Relaxed structures from a DFT study of interstitial Ru in SiC (P63mc)

They can include metastable forms and reference structures, such as a clean host or a free molecule. Learned potentials proposed many of the starting structures, and made any amorphous part.

A periodic cell (C200RuSi200, charge -1, net moment 1 μB), relaxed in HSE06:
401
Lattice="15.3638 0 0 -7.6819 13.3055 0 0 0 20.1123" pbc="T T T"
Si 12.289 0 0
Si -3.074 5.322 0
Si -0.002 5.322 -0.002
Si -4.61 7.982 0
Si -1.538 7.982 0
Si 1.534 7.982 -0.001
Si 4.607 7.981 0.001
Si 7.68 7.981 0.001
Si 3.07 10.644 0.001
Si 6.144 10.643 0.001
C -1.54 13.291 1.849
C 12.288 -0.001 1.883
C 1.523 2.663 1.866
C 4.594 2.664 1.85
C 7.687 2.666 1.854
C 10.754 2.662 1.878
C 13.823 2.661 1.882
C -0.003 5.321 1.884
C 3.065 5.324 1.873
C 6.143 5.323 1.872
C 9.22 5.324 1.877
C 12.289 5.322 1.885
C -1.538 7.982 1.885
C 1.533 7.982 1.884
C 4.607 7.981 1.886
C 7.679 7.98 1.885
C 10.754 7.981 1.884
C -3.076 10.638 1.876
C -0.002 10.639 1.877
C 3.07 10.643 1.885
C 6.142 10.642 1.884
C 9.215 10.64 1.882
C -4.617 13.295 1.86
C 1.536 13.303 1.873
C 7.677 13.303 1.881
Si -0.006 1.773 2.51
Si 3.056 1.763 2.479
Si 6.142 1.768 2.458
Si 9.216 1.772 2.501
Si 12.287 1.774 2.513
Si -1.539 4.434 2.515
Si 1.534 4.432 2.511
Si 4.604 4.439 2.493
Si 7.68 4.438 2.499
Si 10.752 4.434 2.515
Si -3.074 7.095 2.516
Si -0.002 7.095 2.516
Si 3.069 7.094 2.514
Si 6.143 7.091 2.519
Si 9.217 7.095 2.515
Si -4.611 9.755 2.513
Si -1.539 9.757 2.514
Si 1.533 9.755 2.514
Si 4.606 9.755 2.516
Si 7.679 9.754 2.514
Si -6.15 12.415 2.51
Si -3.08 12.415 2.496
Si -0.001 12.416 2.499
Si 3.068 12.418 2.515
Si 6.142 12.417 2.514
C 6.135 1.722 4.255
C 3.018 1.751 4.349
C -0.015 1.77 4.399
C 9.238 1.77 4.388
C 12.291 1.773 4.403
C -1.538 4.434 4.407
C 1.532 4.433 4.405
C 10.756 4.436 4.408
C 4.591 4.464 4.377
C 7.693 4.462 4.386
C -3.073 7.096 4.408
C -0.001 7.094 4.407
C 3.068 7.098 4.405
C 6.144 7.086 4.41
C 9.22 7.1 4.406
C -4.615 9.751 4.403
C -1.538 9.754 4.406
C 1.537 9.751 4.405
C 4.607 9.753 4.406
C 7.676 9.753 4.403
C -6.155 12.411 4.399
C -3.098 12.393 4.383
C 0.017 12.395 4.386
C 3.069 12.418 4.406
C 6.14 12.415 4.404
Si 4.512 2.696 4.935
Si 9.208 0.003 5.029
Si 12.286 -0.001 5.027
Si 1.518 2.655 5.027
Si 7.735 2.703 4.982
Si 10.762 2.663 5.036
Si 13.822 2.658 5.027
Si -3.072 5.322 5.032
Si -0.001 5.32 5.03
Si 3.065 5.327 5.033
Si 6.143 5.297 5.039
Si 9.226 5.33 5.036
Si -4.611 7.984 5.029
Si -1.537 7.982 5.03
Si 1.536 7.982 5.029
Si 4.609 7.977 5.029
Si 7.679 7.98 5.027
Si -3.081 10.634 5.032
Si 0.003 10.634 5.033
Si 3.07 10.643 5.027
Si 6.142 10.642 5.027
Si 9.213 10.64 5.026
Si -1.541 13.234 4.972
Si -4.616 13.301 5.021
Si 7.676 13.302 5.024
Ru 6.079 1.936 6.409
C 4.243 2.572 6.85
C 1.472 2.661 6.914
C 10.81 2.67 6.921
C 13.825 2.66 6.913
C -3.062 5.327 6.919
C -0.001 5.325 6.918
C 3.061 5.344 6.921
C 6.168 5.386 6.927
C 9.25 5.356 6.924
C -4.604 7.989 6.916
C -1.533 7.98 6.917
C 1.537 7.983 6.915
C 4.608 7.986 6.917
C 7.69 8 6.915
C -3.082 10.617 6.918
C 0.01 10.617 6.919
C 3.075 10.64 6.915
C 6.142 10.643 6.914
C 9.207 10.631 6.913
C -1.544 13.149 6.919
C -4.663 13.251 6.907
C 1.557 13.292 6.915
C 4.61 13.304 6.914
C 7.668 13.3 6.912
C 7.916 2.717 6.957
Si 1.519 0.885 7.538
Si 10.764 0.896 7.544
Si 13.824 0.886 7.54
Si -0.024 3.549 7.543
Si 12.315 3.552 7.547
Si -1.531 6.212 7.545
Si 1.533 6.219 7.545
Si 10.773 6.227 7.546
Si -3.072 8.862 7.544
Si 0.007 8.861 7.545
Si 3.074 8.87 7.542
Si 6.146 8.871 7.542
Si 9.221 8.872 7.542
Si -4.621 11.503 7.54
Si 1.536 11.522 7.542
Si 4.608 11.531 7.54
Si 7.678 11.528 7.539
Si 4.51 0.812 7.611
Si 7.74 0.863 7.607
Si 2.986 3.572 7.557
Si 9.311 3.587 7.571
Si 6.362 3.693 7.648
Si 4.607 6.214 7.553
Si 7.71 6.241 7.55
Si -1.536 11.486 7.554
C 1.535 0.889 9.437
C 10.758 0.892 9.441
C 13.828 0.889 9.436
C -0.003 3.552 9.439
C 3.054 3.566 9.45
C 12.305 3.553 9.442
C -1.531 6.212 9.438
C 1.536 6.215 9.44
C 4.612 6.213 9.448
C 7.695 6.22 9.447
C 10.767 6.218 9.441
C -3.07 8.868 9.439
C 0.004 8.867 9.439
C 3.074 8.872 9.437
C 6.148 8.873 9.437
C 9.223 8.874 9.438
C -4.609 11.528 9.439
C -1.534 11.511 9.449
C 1.538 11.532 9.439
C 4.61 11.533 9.435
C 7.683 11.532 9.435
C 4.596 0.878 9.472
C 7.692 0.885 9.473
C 6.17 3.584 9.49
C 9.258 3.569 9.463
Si 4.608 2.674 10.035
Si 0 0.002 10.054
Si 12.293 0.002 10.056
Si -1.532 2.663 10.06
Si 1.533 2.665 10.06
Si 7.71 2.673 10.065
Si 10.772 2.667 10.069
Si -3.065 5.326 10.059
Si 0.002 5.325 10.058
Si 3.07 5.329 10.065
Si 6.156 5.349 10.088
Si 9.234 5.333 10.07
Si -4.604 7.987 10.06
Si -1.533 7.984 10.058
Si 1.538 7.985 10.058
Si 4.611 7.988 10.058
Si 7.688 7.991 10.061
Si -6.144 10.646 10.057
Si -3.071 10.64 10.061
Si 0.002 10.64 10.061
Si 3.074 10.646 10.056
Si 6.147 10.647 10.055
Si -4.619 13.301 10.073
Si -1.537 13.295 10.054
Si 1.545 13.304 10.071
C 0 0.001 11.944
C 12.294 0.001 11.945
C -1.533 2.661 11.947
C 1.535 2.662 11.948
C 4.612 2.668 11.935
C -3.069 5.325 11.947
C 0.002 5.324 11.945
C -4.607 7.987 11.947
C -1.534 7.985 11.945
C 1.539 7.986 11.946
C 4.611 7.988 11.947
C 7.684 7.989 11.948
C -6.146 10.647 11.945
C -3.074 10.644 11.948
C 0.004 10.644 11.948
C 3.075 10.646 11.944
C 6.147 10.647 11.943
C -1.535 13.304 11.946
C 9.226 -0.001 11.954
C 7.693 2.666 11.953
C 10.765 2.661 11.955
C 3.074 5.329 11.951
C 6.15 5.337 11.965
C 9.224 5.331 11.955
C -4.614 13.304 11.955
Si 0.002 1.774 12.573
Si 3.076 1.778 12.568
Si 6.148 1.777 12.564
Si 9.225 1.775 12.577
Si 12.297 1.774 12.576
Si -1.533 4.436 12.572
Si 1.539 4.437 12.572
Si 4.611 4.439 12.572
Si 7.688 4.44 12.578
Si 10.759 4.438 12.576
Si -3.071 7.099 12.573
Si 0.002 7.098 12.572
Si 3.075 7.101 12.575
Si 6.148 7.107 12.582
Si 9.221 7.102 12.577
Si -4.609 9.76 12.574
Si -1.535 9.759 12.572
Si 1.539 9.759 12.573
Si 4.611 9.761 12.572
Si 7.683 9.761 12.573
Si -6.148 12.419 12.576
Si -3.072 12.419 12.572
Si 0.002 12.419 12.573
Si 3.077 12.418 12.575
Si 6.147 12.42 12.571
C 0 1.774 14.464
C 3.074 1.776 14.46
C 6.147 1.776 14.458
C 9.222 1.774 14.467
C 12.294 1.773 14.467
C -1.535 4.436 14.464
C 1.537 4.437 14.463
C 4.61 4.438 14.463
C 7.684 4.438 14.467
C 10.757 4.437 14.467
C -3.072 7.098 14.465
C 0.001 7.098 14.464
C 3.074 7.1 14.465
C 6.147 7.103 14.47
C 9.219 7.1 14.467
C -4.61 9.759 14.465
C -1.535 9.758 14.463
C 1.539 9.758 14.464
C 4.61 9.76 14.465
C 7.682 9.76 14.465
C -6.148 12.418 14.466
C -3.073 12.419 14.463
C 0.002 12.419 14.464
C 3.076 12.418 14.466
C 6.146 12.419 14.464
Si -0.001 0 15.085
Si 3.073 0.001 15.08
Si 6.146 0.002 15.079
Si 9.22 0 15.084
Si 12.293 0 15.086
Si -1.535 2.661 15.085
Si 1.537 2.662 15.08
Si 4.611 2.662 15.079
Si 7.683 2.662 15.081
Si 10.758 2.661 15.084
Si -3.071 5.324 15.085
Si 0.001 5.324 15.083
Si 3.074 5.325 15.082
Si 6.146 5.325 15.083
Si 9.22 5.325 15.085
Si -4.609 7.985 15.086
Si -1.535 7.984 15.084
Si 1.538 7.985 15.085
Si 4.609 7.987 15.087
Si 7.683 7.987 15.088
Si -6.146 10.645 15.085
Si -3.073 10.645 15.082
Si 0.002 10.645 15.082
Si 3.074 10.645 15.086
Si 6.146 10.646 15.086
C 3.071 -0.001 16.964
C 6.145 -0.001 16.963
C 9.219 -0.001 16.968
C 12.291 -0.001 16.971
C 15.362 -0.001 16.969
C -1.537 2.661 16.969
C 1.534 2.661 16.964
C 4.608 2.662 16.963
C 7.682 2.662 16.965
C 10.756 2.661 16.968
C -3.072 5.323 16.969
C -0.001 5.323 16.968
C 3.072 5.325 16.966
C 6.145 5.325 16.967
C 9.219 5.325 16.968
C -4.609 7.984 16.97
C -1.536 7.983 16.969
C 1.536 7.984 16.969
C 4.608 7.985 16.972
C 7.682 7.985 16.972
C -3.074 10.643 16.965
C 0.001 10.643 16.966
C 3.073 10.644 16.971
C 6.145 10.645 16.971
C 9.217 10.644 16.969
Si 1.535 0.887 17.594
Si 4.608 0.887 17.59
Si 7.682 0.887 17.592
Si 10.755 0.887 17.597
Si 13.827 0.887 17.599
Si -0.002 3.549 17.595
Si 3.07 3.55 17.59
Si 6.145 3.549 17.591
Si 9.22 3.55 17.593
Si 12.291 3.549 17.598
Si -1.537 6.21 17.599
Si 1.535 6.21 17.596
Si 4.608 6.21 17.597
Si 7.682 6.21 17.597
Si 10.755 6.21 17.598
Si -3.073 8.87 17.597
Si 0 8.87 17.598
Si 3.072 8.871 17.601
Si 6.145 8.871 17.601
Si 9.218 8.87 17.6
Si -4.61 11.53 17.594
Si -1.537 11.529 17.59
Si 1.536 11.531 17.597
Si 4.608 11.531 17.6
Si 7.681 11.531 17.599
C 1.532 0.887 19.482
C 4.606 0.885 19.475
C 7.681 0.886 19.478
C 10.754 0.887 19.486
C 13.825 0.887 19.489
C -0.006 3.55 19.483
C 6.143 3.549 19.477
C 12.29 3.549 19.487
C 3.065 3.551 19.474
C 9.222 3.551 19.478
C -1.538 6.209 19.489
C 1.532 6.21 19.485
C 4.606 6.209 19.486
C 7.682 6.209 19.486
C 10.755 6.21 19.487
C -3.074 8.867 19.487
C -0.001 8.868 19.487
C 3.071 8.87 19.491
C 6.144 8.869 19.491
C 9.217 8.868 19.49
C -4.611 11.526 19.481
C -1.538 11.523 19.475
C 1.535 11.529 19.486
C 4.607 11.531 19.491
C 7.68 11.53 19.489
Si 9.216 0 20.105
Si 15.362 0 20.11
Si 1.53 2.663 20.1
Si 4.601 2.663 20.092
Si 7.685 2.664 20.095
Si 10.754 2.662 20.108
Si 13.825 2.662 20.11
Si 3.067 5.322 20.104
Si 6.144 5.321 20.104
Si 9.219 5.322 20.107
Si -3.074 10.641 20.106
Si -0.003 10.641 20.107
Si 9.217 10.642 20.11
Si -4.612 13.301 20.097
Si -1.539 13.297 20.092

A periodic cell (C200RuSi200, charge +2), relaxed in DD-r2SCAN (15.1% exact exchange):
401
Lattice="15.3472 0 0 -7.6736 13.291 0 0 0 20.0951" pbc="T T T"
C 9.208 5.192 1.831
C -2.961 10.696 1.831
C 6.03 10.696 1.831
C -0.003 0.002 1.886
C 3.071 0.002 1.886
C 6.152 0.013 1.876
C 9.208 0 1.877
C 12.264 0.013 1.876
C 7.669 2.641 1.876
C 10.746 2.641 1.876
C -1.536 2.658 1.882
C 1.534 2.66 1.884
C 4.604 2.658 1.882
C -3.07 5.314 1.886
C 0 5.316 1.884
C 3.068 5.316 1.884
C 6.138 5.314 1.886
C -4.594 7.969 1.892
C -1.533 7.976 1.886
C 1.534 7.976 1.882
C 4.601 7.976 1.886
C 7.662 7.969 1.892
C -6.139 10.646 1.892
C 0.017 10.639 1.876
C 3.051 10.639 1.876
Si 9.208 6.846 2.437
Si -4.394 9.869 2.437
Si 7.463 9.869 2.437
Si 0 1.781 2.514
Si 3.068 1.781 2.514
Si 6.138 1.773 2.51
Si 9.208 1.764 2.51
Si 12.277 1.773 2.51
Si -1.528 4.427 2.514
Si 1.534 4.431 2.514
Si 4.596 4.427 2.514
Si 7.645 4.385 2.511
Si 10.771 4.385 2.511
Si -3.046 7.075 2.535
Si 0.007 7.084 2.514
Si 3.062 7.084 2.514
Si 6.114 7.075 2.535
Si -1.481 9.746 2.511
Si 1.534 9.747 2.51
Si 4.55 9.746 2.511
Si -6.139 12.433 2.535
Si 0.007 12.409 2.51
Si 3.062 12.409 2.51
Si -3.044 12.453 2.511
Si 6.113 12.453 2.511
Ru 9.208 8.861 3.194
C -0.001 1.776 4.403
C 3.069 1.776 4.403
C 6.138 1.773 4.401
C 9.208 1.771 4.401
C 12.278 1.773 4.401
C -1.533 4.429 4.403
C 1.534 4.431 4.403
C 4.601 4.429 4.403
C 7.671 4.426 4.398
C 10.744 4.426 4.398
C -3.055 7.08 4.414
C 0.003 7.088 4.403
C 3.066 7.088 4.403
C 6.123 7.08 4.414
C 9.208 7.065 4.428
C -1.53 9.748 4.398
C 1.534 9.747 4.401
C 4.598 9.748 4.398
C -4.584 9.759 4.428
C 7.652 9.759 4.428
C -6.139 12.423 4.414
C -3.067 12.409 4.398
C 0.001 12.406 4.401
C 3.068 12.406 4.401
C 6.135 12.409 4.398
Si -0.01 0.015 5.035
Si 3.078 0.015 5.035
Si 6.147 0.005 5.029
Si 9.208 0 5.027
Si 12.269 0.005 5.029
Si 7.673 2.649 5.029
Si 10.742 2.649 5.029
Si -1.535 2.659 5.029
Si 1.534 2.662 5.029
Si 4.604 2.659 5.029
Si -3.062 5.302 5.035
Si 0.002 5.315 5.029
Si 3.066 5.315 5.029
Si 6.13 5.302 5.035
Si 9.208 5.282 5.035
Si -1.518 7.976 5.035
Si 1.534 7.975 5.029
Si 4.586 7.976 5.035
Si 0.008 10.638 5.029
Si 3.061 10.638 5.029
Si -3.039 10.651 5.035
Si 6.108 10.651 5.035
Si -4.548 7.942 5.091
Si 7.616 7.942 5.091
Si -6.139 10.699 5.091
C 3.071 0.002 6.912
C 6.139 0.001 6.909
C 9.208 0 6.908
C 12.277 0.001 6.909
C 15.344 0.002 6.912
C -1.535 2.659 6.909
C 1.534 2.659 6.909
C 4.604 2.659 6.909
C 7.673 2.658 6.909
C 10.743 2.658 6.909
C 0 5.317 6.909
C 3.069 5.317 6.909
C 6.138 5.314 6.912
C 9.208 5.316 6.907
C 12.277 5.314 6.912
C -4.601 7.973 6.937
C -1.533 7.976 6.912
C 1.534 7.975 6.909
C 4.601 7.976 6.912
C 7.669 7.973 6.937
C -6.139 10.637 6.937
C -3.069 10.634 6.907
C 0 10.634 6.909
C 3.068 10.634 6.909
C 6.138 10.634 6.907
Si 1.534 0.89 7.543
Si 4.606 0.89 7.543
Si 7.674 0.886 7.542
Si 10.741 0.886 7.542
Si 13.809 0.89 7.543
Si 0 3.545 7.541
Si 3.069 3.545 7.541
Si 6.137 3.541 7.543
Si 9.208 3.537 7.543
Si 12.279 3.541 7.543
Si -1.532 6.201 7.543
Si 1.534 6.203 7.541
Si 4.6 6.201 7.543
Si 0.004 8.862 7.543
Si 3.065 8.862 7.543
Si -1.529 11.523 7.543
Si 1.534 11.521 7.542
Si 4.597 11.523 7.543
Si 7.67 6.191 7.554
Si 10.746 6.191 7.554
Si -3.058 8.865 7.554
Si 6.126 8.865 7.554
Si 9.208 8.861 7.56
Si -4.596 11.528 7.554
Si 7.664 11.528 7.554
C 1.534 0.886 9.429
C 4.604 0.887 9.429
C 7.673 0.886 9.427
C 10.742 0.886 9.427
C 13.812 0.887 9.429
C 0 3.545 9.428
C 3.069 3.545 9.428
C 6.138 3.544 9.429
C 9.208 3.545 9.428
C 12.277 3.544 9.429
C -1.535 6.203 9.429
C 1.534 6.203 9.428
C 4.604 6.203 9.429
C 7.673 6.201 9.434
C 10.742 6.201 9.434
C -3.068 8.863 9.434
C 0 8.861 9.429
C 3.068 8.861 9.429
C 6.137 8.863 9.434
C 9.208 8.861 9.436
C -4.602 11.52 9.434
C -1.535 11.519 9.428
C 1.534 11.519 9.427
C 4.604 11.519 9.428
C 7.671 11.52 9.434
Si 9.208 0 10.05
Si -0.001 0.004 10.054
Si 3.07 0.004 10.054
Si 6.139 0.001 10.051
Si 12.277 0.001 10.051
Si -1.534 2.659 10.051
Si 1.534 2.66 10.051
Si 4.603 2.659 10.051
Si 7.672 2.658 10.051
Si 10.743 2.658 10.051
Si -3.068 5.315 10.054
Si 0 5.316 10.051
Si 3.068 5.316 10.051
Si 6.136 5.315 10.054
Si 9.208 5.314 10.056
Si -4.603 7.974 10.056
Si -1.532 7.974 10.054
Si 1.534 7.974 10.051
Si 4.601 7.974 10.054
Si 7.671 7.974 10.056
Si -6.139 10.636 10.056
Si -3.067 10.635 10.056
Si 0.001 10.633 10.051
Si 3.068 10.633 10.051
Si 6.136 10.635 10.056
C 0 0.001 11.934
C 3.069 0.001 11.934
C 6.138 0 11.932
C 9.208 0 11.931
C 12.277 0 11.931
C -1.535 2.659 11.932
C 1.534 2.659 11.933
C 4.603 2.659 11.932
C 7.673 2.659 11.931
C 10.743 2.659 11.931
C -3.069 5.317 11.934
C 0 5.317 11.933
C 3.069 5.317 11.933
C 6.138 5.317 11.934
C 9.208 5.316 11.935
C -4.604 7.975 11.935
C -1.535 7.975 11.934
C 1.534 7.974 11.932
C 4.603 7.975 11.934
C 7.673 7.975 11.935
C -6.139 10.634 11.935
C -3.069 10.633 11.935
C -0.001 10.633 11.932
C 3.069 10.633 11.931
C 6.138 10.633 11.935
Si 0 1.774 12.561
Si 3.069 1.774 12.561
Si 6.138 1.773 12.558
Si 9.208 1.772 12.558
Si 12.278 1.773 12.558
Si -1.534 4.43 12.561
Si 1.534 4.431 12.561
Si 4.603 4.43 12.561
Si 7.672 4.43 12.561
Si 10.743 4.43 12.561
Si -3.069 7.088 12.562
Si 0 7.088 12.561
Si 3.068 7.088 12.561
Si 6.137 7.088 12.562
Si 9.208 7.088 12.562
Si -4.604 9.748 12.562
Si -1.534 9.747 12.561
Si 1.534 9.746 12.558
Si 4.603 9.747 12.561
Si 7.672 9.748 12.562
Si -6.139 12.407 12.562
Si -3.07 12.406 12.561
Si 0 12.405 12.558
Si 3.069 12.405 12.558
Si 6.138 12.406 12.561
C 6.137 1.773 14.447
C 9.208 1.773 14.447
C 12.278 1.773 14.447
C 1.534 9.746 14.447
C -0.001 12.405 14.447
C 3.069 12.405 14.447
C 0 1.773 14.451
C 3.069 1.773 14.451
C -1.535 4.431 14.451
C 1.534 4.431 14.451
C 4.603 4.431 14.451
C 7.673 4.431 14.45
C 10.743 4.431 14.45
C -3.07 7.089 14.452
C 0 7.088 14.451
C 3.069 7.088 14.451
C 6.138 7.089 14.452
C 9.208 7.089 14.452
C -4.605 9.747 14.452
C -1.535 9.747 14.45
C 4.604 9.747 14.45
C 7.673 9.747 14.452
C -6.139 12.406 14.452
C -3.07 12.406 14.45
C 6.139 12.406 14.45
Si -0.001 0.002 15.068
Si 3.069 0.002 15.068
Si 6.139 0.002 15.064
Si 9.208 0 15.064
Si 12.277 0.002 15.064
Si -1.535 2.659 15.068
Si 1.534 2.659 15.07
Si 4.603 2.659 15.068
Si 7.672 2.658 15.064
Si 10.744 2.658 15.064
Si -3.069 5.316 15.068
Si 0 5.317 15.07
Si 3.068 5.317 15.07
Si 6.137 5.316 15.068
Si 9.208 5.316 15.066
Si -4.604 7.975 15.066
Si -1.534 7.975 15.068
Si 1.534 7.975 15.068
Si 4.602 7.975 15.068
Si 7.672 7.975 15.066
Si -6.139 10.634 15.066
Si -3.069 10.634 15.066
Si 0.001 10.633 15.064
Si 3.067 10.633 15.064
Si 6.137 10.634 15.066
C 6.138 0.003 16.948
C 9.208 0 16.949
C 12.277 0.003 16.948
C 7.671 2.657 16.948
C 10.745 2.657 16.948
C 0.002 10.632 16.948
C 3.066 10.632 16.948
C 0 0.001 16.955
C 3.069 0.001 16.955
C -1.535 2.659 16.955
C 1.534 2.659 16.956
C 4.603 2.659 16.955
C -3.069 5.317 16.955
C 0 5.317 16.956
C 3.069 5.317 16.956
C 6.137 5.317 16.955
C 9.208 5.315 16.955
C -4.604 7.975 16.956
C -1.535 7.974 16.955
C 1.534 7.975 16.955
C 4.603 7.974 16.955
C 7.673 7.975 16.956
C -6.139 10.634 16.956
C -3.069 10.634 16.955
C 6.137 10.634 16.955
Si 1.534 0.888 17.58
Si 4.604 0.887 17.577
Si 7.674 0.886 17.572
Si 10.742 0.886 17.572
Si 13.811 0.887 17.577
Si 0 3.545 17.581
Si 3.069 3.545 17.581
Si 6.138 3.543 17.577
Si 9.208 3.535 17.564
Si 12.278 3.543 17.577
Si -1.534 6.202 17.58
Si 1.534 6.203 17.581
Si 4.602 6.202 17.58
Si 7.67 6.201 17.573
Si 10.745 6.201 17.573
Si -3.067 8.86 17.573
Si 0.001 8.861 17.577
Si 3.068 8.861 17.577
Si 6.135 8.86 17.573
Si 9.208 8.861 17.57
Si -4.604 11.523 17.573
Si -1.527 11.524 17.564
Si 1.534 11.52 17.572
Si 4.595 11.524 17.564
Si 7.673 11.523 17.573
C 1.534 0.886 19.475
C 4.604 0.886 19.472
C 7.675 0.886 19.465
C 10.741 0.886 19.465
C 13.811 0.886 19.472
C -0.001 3.545 19.474
C 3.069 3.545 19.474
C 6.139 3.544 19.472
C 9.208 3.526 19.452
C 12.277 3.544 19.472
C -1.535 6.203 19.475
C 1.534 6.203 19.474
C 4.604 6.203 19.475
C 7.673 6.201 19.474
C 10.742 6.201 19.474
C -3.069 8.862 19.474
C 0 8.862 19.472
C 3.069 8.862 19.472
C 6.137 8.862 19.474
C 9.208 8.861 19.473
C -4.603 11.52 19.474
C -1.519 11.529 19.452
C 1.534 11.521 19.465
C 4.588 11.529 19.452
C 7.671 11.52 19.474
Si 9.208 5.286 20.039
Si -3.043 10.649 20.039
Si 6.112 10.649 20.039
Si -0.001 0.007 20.09
Si 3.069 0.007 20.09
Si 6.144 0.006 20.082
Si 9.208 0 20.085
Si 12.272 0.006 20.082
Si -1.534 2.659 20.09
Si 1.534 2.661 20.092
Si 4.602 2.659 20.09
Si 7.671 2.651 20.082
Si 10.745 2.651 20.082
Si -3.065 5.313 20.09
Si 0.001 5.316 20.092
Si 3.067 5.316 20.092
Si 6.133 5.313 20.09
Si -1.53 7.972 20.09
Si 1.534 7.974 20.09
Si 4.598 7.972 20.09
Si 7.676 7.977 20.07
Si 10.739 7.977 20.07
Si 0.007 10.635 20.082
Si 3.061 10.635 20.082
Si 9.208 10.629 20.07
